Relaxed structures from a DFT study of the aqueous cleavage of the Y-O bond of YCl2(H2O)-OY(OH)2(H2O) (a cluster model of Y2O3) by HCl; 3 further explicit waters, its parts already together

They can include metastable forms and fragments. Learned potentials proposed many of the starting structures.

The reactants' complex (3 Cl, 13 H, 8 O and 2 Y atoms, singlet), relaxed in B3LYP-D4 in a continuum of water:
26
pbc="F F F"
O -0.003 -2.202 0.079
Y -0.481 -0.19 -0.57
O 1.742 0.223 -1.13
O -1.67 -1.124 -2.451
O -0.18 0.631 1.486
Y 1.74 0.38 2.601
O 3.175 0.343 0.992
Cl 1.81 2.979 3.091
Cl 2.455 -0.349 5.028
Cl -3.662 1.242 -3.081
O -2.763 0.442 -0.144
O 1.353 -1.923 2.245
O -0.732 1.728 -2.023
H 0.259 -2.954 -0.47
H 2.379 0.268 -0.323
H -2.368 -0.516 -2.798
H -2.104 -1.983 -2.324
H 3.953 -0.231 0.982
H 1.94 0.992 -1.686
H -0.799 1.312 1.79
H -3.225 0.748 -0.962
H -2.911 1.134 0.521
H 0.963 -2.462 2.949
H 0.814 -2.111 1.391
H -1.612 1.746 -2.473
H -0.072 1.876 -2.719

The products' complex (3 Cl, 13 H, 8 O and 2 Y atoms, singlet), relaxed in B3LYP-D4 in a continuum of water:
26
pbc="F F F"
O -0.59 2.541 0.247
Y 1.29 1.291 -0.52
O 3.038 2.338 -0.906
O -0.058 1.413 -2.464
O 1.641 -0.848 -0.933
Y -2.191 -1.058 0.471
O -1.628 0.63 1.696
Cl -2.946 0.46 -1.613
Cl -4.635 -1.715 1.022
Cl -1.183 -2.898 2.129
O 1.875 -1.972 1.522
O -0.666 -1.953 -1.034
O 1.065 0.617 1.731
H -1.14 1.918 0.819
H 3.852 2.842 -0.992
H 0.249 0.931 -3.249
H -0.979 1.099 -2.296
H -1.186 2.9 -0.427
H -2.122 0.861 2.496
H 2.228 -1.126 -1.651
H 0.997 -2.375 1.679
H 1.857 -1.697 0.567
H -0.538 -2.913 -1.002
H 0.277 -1.537 -1.039
H 1.411 -0.307 1.833
H 0.086 0.557 1.914

An intermediate (3 Cl, 13 H, 8 O and 2 Y atoms, singlet), relaxed in B3LYP-D4 in a continuum of water:
26
pbc="F F F"
O -0.196 -2.053 -0.572
Y 0.17 -0.636 1.048
O -2.184 -0.248 0.986
O -0.458 -2.293 2.659
O 0.019 1.467 0.35
Y -0.203 1.92 -1.873
O 1.884 1.221 -1.937
Cl -0.594 2.397 -4.473
Cl 0.243 4.487 -1.351
Cl -2.882 1.916 -1.23
O 2.279 -0.323 0.058
O -0.723 -0.346 -2.447
O 1.242 0.075 3.072
H 0.486 -2.669 -0.875
H -2.795 -0.998 0.915
H -0.683 -2.032 3.567
H -1.128 -2.947 2.4
H 2.271 0.889 -2.759
H -2.467 0.403 0.3
H -0.539 2.029 0.907
H 2.758 -1.116 -0.227
H 2.18 0.278 -0.782
H -0.525 -1.065 -1.751
H -1.633 -0.501 -2.742
H 1.97 0.715 3.01
H 1.51 -0.567 3.749

An intermediate (3 Cl, 13 H, 8 O and 2 Y atoms, singlet), relaxed in B3LYP-D4 in a continuum of water:
26
pbc="F F F"
O -2.653 0.661 -2.688
Y -1.373 0.214 -1.102
O -2.254 -1.315 0.175
O 0.197 -1.174 -1.888
O 0.751 1.196 -0.243
Y 1.378 -0.042 1.831
O 1.478 -1.743 0.261
Cl 0.284 2.169 2.811
Cl 2.122 -1.033 4.117
Cl 3.776 0.857 1.251
O 2.22 0.488 -2.271
O -0.705 -1.049 2.187
O -1.989 1.906 0.505
H -3.171 0.862 -3.473
H -3.192 -1.313 0.411
H -1.378 -1.195 1.418
H -0.047 -1.927 -2.444
H 2.345 -2.118 0.042
H 0.981 -1.593 -0.629
H 1.429 1.044 -0.982
H 0.7 2.157 -0.109
H 1.554 -0.258 -2.305
H 3.051 0.083 -1.978
H -1.221 -0.77 2.958
H -2.889 1.869 0.867
H -1.394 2.024 1.278

A reactant or product on its own (3 Cl, 2 H, 1 O and 1 Y atoms, singlet), relaxed in B3LYP-D4 in a continuum of water:
7
pbc="F F F"
O -0.545 -1.442 0.499
Y 0.245 0.621 -0.139
Cl 2.089 1.563 1.332
Cl 1.16 0.839 -2.501
Cl -1.551 2.409 -0.034
H -1.429 -1.769 0.26
H 0.032 -2.22 0.584
